Relaxed structures from a DFT study of SiCl3 adsorbed on α-cristobalite SiO2(101) with 4.9 single silanols per nm²

They can include metastable forms and reference structures, such as a clean host or a free molecule. Learned potentials proposed many of the starting structures, and made any amorphous part.

A slab (Cl3H16O64Si33, net moment 1 μB), relaxed in r2SCAN+rVV10 with the first 40 atoms held:
116
Lattice="12.8567 0 0 -2.0524 12.6918 0 0 0 29" pbc="T T F"
H 7.08 2.814 5
H 3.353 5.987 5
H -0.375 9.16 5
H 8.755 12.333 5
H 1.73 0.184 5.474
H 10.859 3.357 5.474
H 7.132 6.53 5.474
H 3.405 9.703 5.474
O 5.86 1.102 6.332
O 2.133 4.275 6.332
O 11.262 7.448 6.332
O 7.535 10.621 6.332
Si 6.589 2.542 6.355
Si 2.862 5.715 6.355
Si -0.866 8.888 6.355
Si 8.264 12.061 6.355
Si 2.254 0.294 6.843
O 9.267 0.518 6.773
Si 11.383 3.467 6.843
O 5.539 3.691 6.773
Si 7.656 6.64 6.843
O 1.812 6.864 6.773
Si 3.929 9.813 6.843
O 10.941 10.037 6.773
O 0 2.816 6.898
O 9.129 5.989 6.898
O 5.402 9.162 6.898
O 1.675 12.335 6.898
Si 5.232 0.017 7.345
O 2.383 1.84 7.29
Si 1.505 3.19 7.345
O 11.512 5.013 7.29
Si 10.634 6.363 7.345
O 7.785 8.186 7.29
Si 6.907 9.536 7.345
O 4.058 11.358 7.29
O 7.806 2.577 7.414
O 4.078 5.75 7.414
O 0.351 8.923 7.414
O 9.48 12.096 7.414
Si 10.778 11.238 7.846
Si 9.101 1.718 7.85
O 10.409 2.668 7.866
Si 5.381 4.893 7.851
O 6.681 5.851 7.862
Si 1.651 8.064 7.852
O 2.952 9.022 7.863
O -0.775 12.192 7.867
O 5.232 0.653 8.83
O 1.53 3.801 8.84
O 10.665 7.007 8.823
O 6.947 10.188 8.818
O 8.872 1.139 9.34
O 1.471 7.482 9.349
O 10.564 10.65 9.335
O 5.215 4.324 9.352
O 9.284 5.294 10.241
O 5.496 8.514 10.211
Si 4.604 0.432 10.298
O 0.102 2.164 10.321
Si 0.903 3.573 10.307
Si 10.022 6.734 10.273
Si 6.282 9.928 10.258
O 1.761 11.708 10.305
O -0.109 4.789 10.636
O 8.976 7.912 10.627
O 5.262 11.126 10.604
O 3.601 1.641 10.664
Si 9.393 1.308 10.861
Si 5.721 4.547 10.876
Si 1.972 7.695 10.876
Si 11.07 10.834 10.858
O 10.861 0.653 11.008
O 7.189 3.922 11.11
O 3.445 7.083 11.106
O -0.313 10.213 11.052
O 5.848 6.116 11.242
O 2.088 9.264 11.238
O 9.549 2.865 11.264
O -1.677 12.395 11.268
O 5.792 0.436 11.391
Si 12.378 1.074 11.36
O 2.062 3.591 11.43
Si 8.74 4.259 11.374
O 11.19 6.78 11.392
Si 4.988 7.475 11.353
O 7.447 9.931 11.382
Si 1.217 10.615 11.368
O 8.374 0.531 11.847
Si 3.418 2.781 11.812
O 4.67 3.798 11.837
Si -0.343 5.929 11.764
O 0.93 6.921 11.842
Si 8.753 9.056 11.753
O 10.044 10.034 11.825
Si 5.037 12.24 11.762
O 12.538 1.748 12.837
O 8.967 4.933 12.839
O 5.194 8.175 12.812
O 1.285 11.212 12.881
H 9.872 4.9 13.178
O -0.7 5.244 13.198
H 6.085 8.113 13.183
O 8.402 8.376 13.189
O 4.702 11.512 13.174
O 3.333 2.161 13.299
H 4.98 10.595 13.28
H 2.15 11.417 13.256
H 8.824 7.538 13.405
H 2.629 1.547 13.522
H -0.182 4.478 13.464
H 12.16 1.257 13.575
Si -1.275 11.278 14.392
Cl 9.596 11.783 14.726
Cl -0.966 9.358 15.006
Cl -0.154 12.579 15.522

A slab (Cl3H16O64Si33, net moment 1 μB), relaxed in r2SCAN+rVV10 with the first 40 atoms held:
116
Lattice="12.8567 0 0 -2.0524 12.6918 0 0 0 29" pbc="T T F"
H 7.08 2.814 5
H 3.353 5.987 5
H -0.375 9.16 5
H 8.755 12.333 5
H 1.73 0.184 5.474
H 10.859 3.357 5.474
H 7.132 6.53 5.474
H 3.405 9.703 5.474
O 5.86 1.102 6.332
O 2.133 4.275 6.332
O 11.262 7.448 6.332
O 7.535 10.621 6.332
Si 6.589 2.542 6.355
Si 2.862 5.715 6.355
Si -0.866 8.888 6.355
Si 8.264 12.061 6.355
Si 2.254 0.294 6.843
O 9.267 0.518 6.773
Si 11.383 3.467 6.843
O 5.539 3.691 6.773
Si 7.656 6.64 6.843
O 1.812 6.864 6.773
Si 3.929 9.813 6.843
O 10.941 10.037 6.773
O 0 2.816 6.898
O 9.129 5.989 6.898
O 5.402 9.162 6.898
O 1.675 12.335 6.898
Si 5.232 0.017 7.345
O 2.383 1.84 7.29
Si 1.505 3.19 7.345
O 11.512 5.013 7.29
Si 10.634 6.363 7.345
O 7.785 8.186 7.29
Si 6.907 9.536 7.345
O 4.058 11.358 7.29
O 7.806 2.577 7.414
O 4.078 5.75 7.414
O 0.351 8.923 7.414
O 9.48 12.096 7.414
Si 1.651 8.066 7.842
Si 9.106 1.718 7.853
O 10.407 2.675 7.864
Si 5.378 4.892 7.852
O 6.679 5.849 7.863
O 2.952 9.021 7.864
Si 10.781 11.236 7.853
O -0.776 12.195 7.862
O 5.242 0.668 8.821
O 1.505 3.829 8.828
O 10.653 7.005 8.825
O 6.924 10.184 8.823
O 1.46 7.462 9.326
O 10.613 10.64 9.345
O 8.917 1.139 9.35
O 5.195 4.316 9.351
Si 4.571 0.462 10.269
O 0.053 2.218 10.303
Si 0.846 3.627 10.286
O 9.188 5.365 10.255
Si 9.978 6.778 10.268
O 5.467 8.549 10.257
Si 6.259 9.962 10.271
O 1.711 11.752 10.27
O 3.578 1.688 10.605
O -0.147 4.859 10.619
O 8.97 7.997 10.594
O 5.246 11.174 10.607
Si 1.957 7.723 10.839
Si 9.401 1.359 10.883
Si 5.68 4.544 10.88
Si 11.083 10.877 10.88
O 10.864 0.735 11.13
O 7.144 3.921 11.134
O 3.416 7.089 11.103
O 2.094 9.299 11.144
O 9.526 2.928 11.237
O 5.811 6.116 11.226
O -0.306 10.265 11.162
O -1.655 12.451 11.202
O 5.741 0.474 11.387
Si 12.408 1.121 11.395
O 2.021 3.664 11.399
Si 8.69 4.3 11.379
O 11.133 6.801 11.402
Si 4.958 7.476 11.363
O 7.42 9.979 11.397
Si 1.243 10.655 11.373
Si 8.746 9.118 11.746
Si 5.009 12.303 11.746
O 8.339 0.595 11.839
Si 3.343 2.808 11.755
O 4.621 3.794 11.845
Si -0.375 5.989 11.761
O 0.895 6.995 11.82
O 10.019 10.111 11.83
O -0.254 1.707 12.893
O 8.912 4.956 12.853
O 5.135 8.118 12.851
O 1.514 11.236 12.868
H 2.441 11.285 13.144
H 0.652 1.751 13.224
O 2.986 2.112 13.183
H 9.791 4.849 13.237
O -0.684 5.336 13.213
H 6.021 8.072 13.234
O 8.398 8.403 13.166
O 4.621 11.608 13.168
H 8.853 7.584 13.382
H 3.502 1.354 13.47
H 5.096 10.823 13.455
H 0.034 4.926 13.703
Si 2.283 8.013 14.438
Cl 2.707 6.008 14.622
Cl 0.332 8.331 14.961
Cl 3.483 9.082 15.713

A slab (Cl3H16O64Si33, net moment 1 μB), relaxed in r2SCAN+rVV10 with the first 40 atoms held:
116
Lattice="12.8567 0 0 -2.0524 12.6918 0 0 0 29" pbc="T T F"
H 7.08 2.814 5
H 3.353 5.987 5
H -0.375 9.16 5
H 8.755 12.333 5
H 1.73 0.184 5.474
H 10.859 3.357 5.474
H 7.132 6.53 5.474
H 3.405 9.703 5.474
O 5.86 1.102 6.332
O 2.133 4.275 6.332
O 11.262 7.448 6.332
O 7.535 10.621 6.332
Si 6.589 2.542 6.355
Si 2.862 5.715 6.355
Si -0.866 8.888 6.355
Si 8.264 12.061 6.355
Si 2.254 0.294 6.843
O 9.267 0.518 6.773
Si 11.383 3.467 6.843
O 5.539 3.691 6.773
Si 7.656 6.64 6.843
O 1.812 6.864 6.773
Si 3.929 9.813 6.843
O 10.941 10.037 6.773
O 0 2.816 6.898
O 9.129 5.989 6.898
O 5.402 9.162 6.898
O 1.675 12.335 6.898
Si 5.232 0.017 7.345
O 2.383 1.84 7.29
Si 1.505 3.19 7.345
O 11.512 5.013 7.29
Si 10.634 6.363 7.345
O 7.785 8.186 7.29
Si 6.907 9.536 7.345
O 4.058 11.358 7.29
O 7.806 2.577 7.414
O 4.078 5.75 7.414
O 0.351 8.923 7.414
O 9.48 12.096 7.414
Si 10.781 11.24 7.848
Si 9.105 1.717 7.853
O 10.406 2.675 7.863
Si 5.378 4.891 7.853
O 6.679 5.848 7.863
Si 1.651 8.063 7.852
O 2.951 9.021 7.864
O -0.774 12.194 7.863
O 5.253 0.671 8.819
O 1.533 3.837 8.82
O 10.627 7 8.831
O 6.921 10.18 8.822
O 8.923 1.125 9.345
O 5.186 4.312 9.348
O 1.463 7.48 9.348
O 10.597 10.665 9.346
O 0.036 2.217 10.24
O 1.75 11.718 10.243
Si 4.584 0.447 10.264
Si 0.846 3.619 10.256
O 9.18 5.383 10.306
Si 9.974 6.793 10.293
O 5.458 8.535 10.256
Si 6.248 9.948 10.265
O 3.565 1.651 10.6
O -0.149 4.849 10.569
O 8.982 8.02 10.638
O 5.234 11.163 10.592
Si 9.395 1.357 10.878
Si 5.665 4.53 10.882
Si 1.942 7.701 10.88
Si 11.079 10.913 10.87
O 10.866 0.748 11.143
O 7.127 3.904 11.13
O 3.409 7.09 11.137
O -0.309 10.293 11.13
O 9.514 2.928 11.213
O 5.791 6.099 11.239
O 2.066 9.275 11.221
O -1.646 12.483 11.212
O 5.743 0.464 11.392
Si 12.408 1.152 11.37
O 2 3.629 11.39
Si 8.669 4.292 11.4
O 11.155 6.817 11.4
Si 4.957 7.472 11.38
O 7.409 9.98 11.389
Si 1.244 10.653 11.354
Si 3.326 2.776 11.746
Si -0.386 5.942 11.744
Si 5.01 12.286 11.742
O 8.339 0.581 11.832
O 4.6 3.767 11.834
O 0.882 6.947 11.846
Si 8.75 9.161 11.77
O 10.031 10.151 11.836
O -0.211 1.814 12.84
O 1.476 11.289 12.842
O 8.853 4.879 12.898
O 5.178 8.131 12.853
O -0.718 5.186 13.144
H 0.692 1.756 13.182
O 2.962 2.068 13.167
H 9.757 4.968 13.223
H 6.058 8.03 13.236
O 8.416 8.531 13.225
H 2.385 11.252 13.175
O 4.641 11.569 13.158
H -0.36 4.301 13.276
H 3.446 1.279 13.426
H 5.093 10.748 13.381
H 9.144 8.219 13.774
Si -0.325 9.542 14.433
Cl -1.301 11.308 14.77
Cl 11.256 7.994 14.956
Cl 1.315 9.4 15.648

A slab (Cl3H16O64Si33, net moment 1 μB), relaxed in r2SCAN+rVV10 with the first 40 atoms held:
116
Lattice="12.8567 0 0 -2.0524 12.6918 0 0 0 29" pbc="T T F"
H 7.08 2.814 5
H 3.353 5.987 5
H -0.375 9.16 5
H 8.755 12.333 5
H 1.73 0.184 5.474
H 10.859 3.357 5.474
H 7.132 6.53 5.474
H 3.405 9.703 5.474
O 5.86 1.102 6.332
O 2.133 4.275 6.332
O 11.262 7.448 6.332
O 7.535 10.621 6.332
Si 6.589 2.542 6.355
Si 2.862 5.715 6.355
Si -0.866 8.888 6.355
Si 8.264 12.061 6.355
Si 2.254 0.294 6.843
O 9.267 0.518 6.773
Si 11.383 3.467 6.843
O 5.539 3.691 6.773
Si 7.656 6.64 6.843
O 1.812 6.864 6.773
Si 3.929 9.813 6.843
O 10.941 10.037 6.773
O 0 2.816 6.898
O 9.129 5.989 6.898
O 5.402 9.162 6.898
O 1.675 12.335 6.898
Si 5.232 0.017 7.345
O 2.383 1.84 7.29
Si 1.505 3.19 7.345
O 11.512 5.013 7.29
Si 10.634 6.363 7.345
O 7.785 8.186 7.29
Si 6.907 9.536 7.345
O 4.058 11.358 7.29
O 7.806 2.577 7.414
O 4.078 5.75 7.414
O 0.351 8.923 7.414
O 9.48 12.096 7.414
Si 1.651 8.066 7.842
Si 9.105 1.718 7.853
O 10.407 2.675 7.864
Si 5.378 4.892 7.852
O 6.679 5.849 7.863
O 2.952 9.022 7.864
Si 10.781 11.236 7.853
O -0.776 12.195 7.862
O 5.244 0.67 8.82
O 1.504 3.829 8.829
O 10.653 7.003 8.825
O 6.924 10.184 8.823
O 1.462 7.462 9.325
O 10.613 10.64 9.346
O 8.915 1.139 9.35
O 5.193 4.317 9.351
Si 4.572 0.462 10.267
O 0.053 2.218 10.306
Si 0.845 3.628 10.287
O 9.188 5.363 10.256
Si 9.978 6.776 10.268
O 5.47 8.546 10.259
Si 6.26 9.96 10.271
O 1.711 11.752 10.264
O 3.578 1.687 10.603
O -0.146 4.859 10.622
O 8.97 7.995 10.595
O 5.245 11.171 10.607
Si 1.959 7.725 10.838
Si 9.4 1.357 10.883
Si 5.679 4.542 10.881
Si 11.084 10.877 10.88
O 10.863 0.732 11.126
O 7.142 3.918 11.131
O 3.416 7.091 11.106
O 2.096 9.302 11.143
O 9.524 2.926 11.239
O 5.81 6.114 11.231
O -0.305 10.267 11.162
O -1.655 12.451 11.203
O 5.741 0.472 11.386
Si 12.406 1.12 11.396
O 2.022 3.664 11.399
Si 8.689 4.298 11.379
O 11.132 6.799 11.403
Si 4.96 7.476 11.366
O 7.422 9.979 11.397
Si 1.245 10.657 11.369
Si 8.747 9.117 11.746
Si 5.007 12.301 11.746
O 8.338 0.592 11.839
Si 3.342 2.805 11.755
O 4.62 3.791 11.846
Si -0.373 5.99 11.763
O 0.895 6.999 11.819
O 10.021 10.109 11.83
O -0.263 1.703 12.896
O 8.908 4.954 12.853
O 5.137 8.12 12.853
O 1.518 11.241 12.863
H 2.446 11.29 13.137
H 0.642 1.762 13.226
O 2.986 2.105 13.18
H 9.782 4.84 13.244
O -0.674 5.342 13.219
H 6.025 8.077 13.233
O 8.398 8.403 13.167
O 4.617 11.605 13.167
H 8.852 7.582 13.381
H 5.086 10.814 13.449
H 3.487 1.332 13.454
H 0.056 4.985 13.73
Si 2.237 8.049 14.431
Cl 2.65 6.046 14.661
Cl 0.28 8.384 14.919
Cl 3.423 9.139 15.702

A slab (Cl3H16O64Si33, net moment 1 μB), relaxed in r2SCAN+rVV10 with the first 40 atoms held:
116
Lattice="12.8567 0 0 -2.0524 12.6918 0 0 0 29" pbc="T T F"
H 7.08 2.814 5
H 3.353 5.987 5
H -0.375 9.16 5
H 8.755 12.333 5
H 1.73 0.184 5.474
H 10.859 3.357 5.474
H 7.132 6.53 5.474
H 3.405 9.703 5.474
O 5.86 1.102 6.332
O 2.133 4.275 6.332
O 11.262 7.448 6.332
O 7.535 10.621 6.332
Si 6.589 2.542 6.355
Si 2.862 5.715 6.355
Si -0.866 8.888 6.355
Si 8.264 12.061 6.355
Si 2.254 0.294 6.843
O 9.267 0.518 6.773
Si 11.383 3.467 6.843
O 5.539 3.691 6.773
Si 7.656 6.64 6.843
O 1.812 6.864 6.773
Si 3.929 9.813 6.843
O 10.941 10.037 6.773
O 0 2.816 6.898
O 9.129 5.989 6.898
O 5.402 9.162 6.898
O 1.675 12.335 6.898
Si 5.232 0.017 7.345
O 2.383 1.84 7.29
Si 1.505 3.19 7.345
O 11.512 5.013 7.29
Si 10.634 6.363 7.345
O 7.785 8.186 7.29
Si 6.907 9.536 7.345
O 4.058 11.358 7.29
O 7.806 2.577 7.414
O 4.078 5.75 7.414
O 0.351 8.923 7.414
O 9.48 12.096 7.414
Si 1.651 8.066 7.842
Si 9.105 1.718 7.853
O 10.407 2.675 7.864
Si 5.378 4.892 7.852
O 6.679 5.849 7.863
O 2.952 9.022 7.864
Si 10.781 11.236 7.853
O -0.776 12.195 7.862
O 5.243 0.669 8.82
O 1.505 3.829 8.829
O 10.653 7.004 8.825
O 6.924 10.184 8.823
O 1.461 7.462 9.326
O 10.613 10.64 9.345
O 8.916 1.139 9.35
O 5.194 4.317 9.351
Si 4.571 0.461 10.268
O 0.053 2.217 10.303
Si 0.845 3.627 10.286
O 9.188 5.363 10.256
Si 9.978 6.777 10.268
O 5.469 8.546 10.257
Si 6.259 9.96 10.271
O 1.711 11.751 10.266
O 3.578 1.686 10.604
O -0.147 4.858 10.62
O 8.969 7.995 10.594
O 5.245 11.171 10.607
Si 1.958 7.724 10.839
Si 9.4 1.357 10.883
Si 5.679 4.543 10.881
Si 11.083 10.876 10.88
O 10.864 0.734 11.128
O 7.143 3.919 11.133
O 3.416 7.09 11.105
O 2.095 9.3 11.145
O 9.524 2.926 11.239
O 5.809 6.114 11.23
O -0.306 10.266 11.162
O -1.656 12.45 11.204
O 5.741 0.472 11.386
Si 12.407 1.12 11.396
O 2.021 3.664 11.399
Si 8.689 4.299 11.379
O 11.132 6.8 11.402
Si 4.959 7.476 11.365
O 7.421 9.979 11.396
Si 1.244 10.656 11.371
Si 8.746 9.117 11.746
Si 5.007 12.3 11.746
O 8.339 0.592 11.839
Si 3.342 2.805 11.755
O 4.62 3.791 11.845
Si -0.375 5.988 11.761
O 0.895 6.995 11.82
O 10.019 10.109 11.83
O -0.257 1.706 12.894
O 8.91 4.955 12.853
O 5.137 8.121 12.851
O 1.515 11.24 12.865
H 2.443 11.286 13.141
H 0.648 1.755 13.225
O 2.985 2.106 13.181
H 9.787 4.847 13.239
O -0.682 5.337 13.214
H 6.025 8.077 13.231
O 8.396 8.403 13.166
O 4.618 11.605 13.167
H 8.85 7.582 13.382
H 5.087 10.813 13.449
H 3.491 1.337 13.458
H 0.039 4.942 13.711
Si 2.262 8.028 14.437
Cl 2.683 6.024 14.644
Cl 0.308 8.353 14.947
Cl 3.456 9.11 15.706
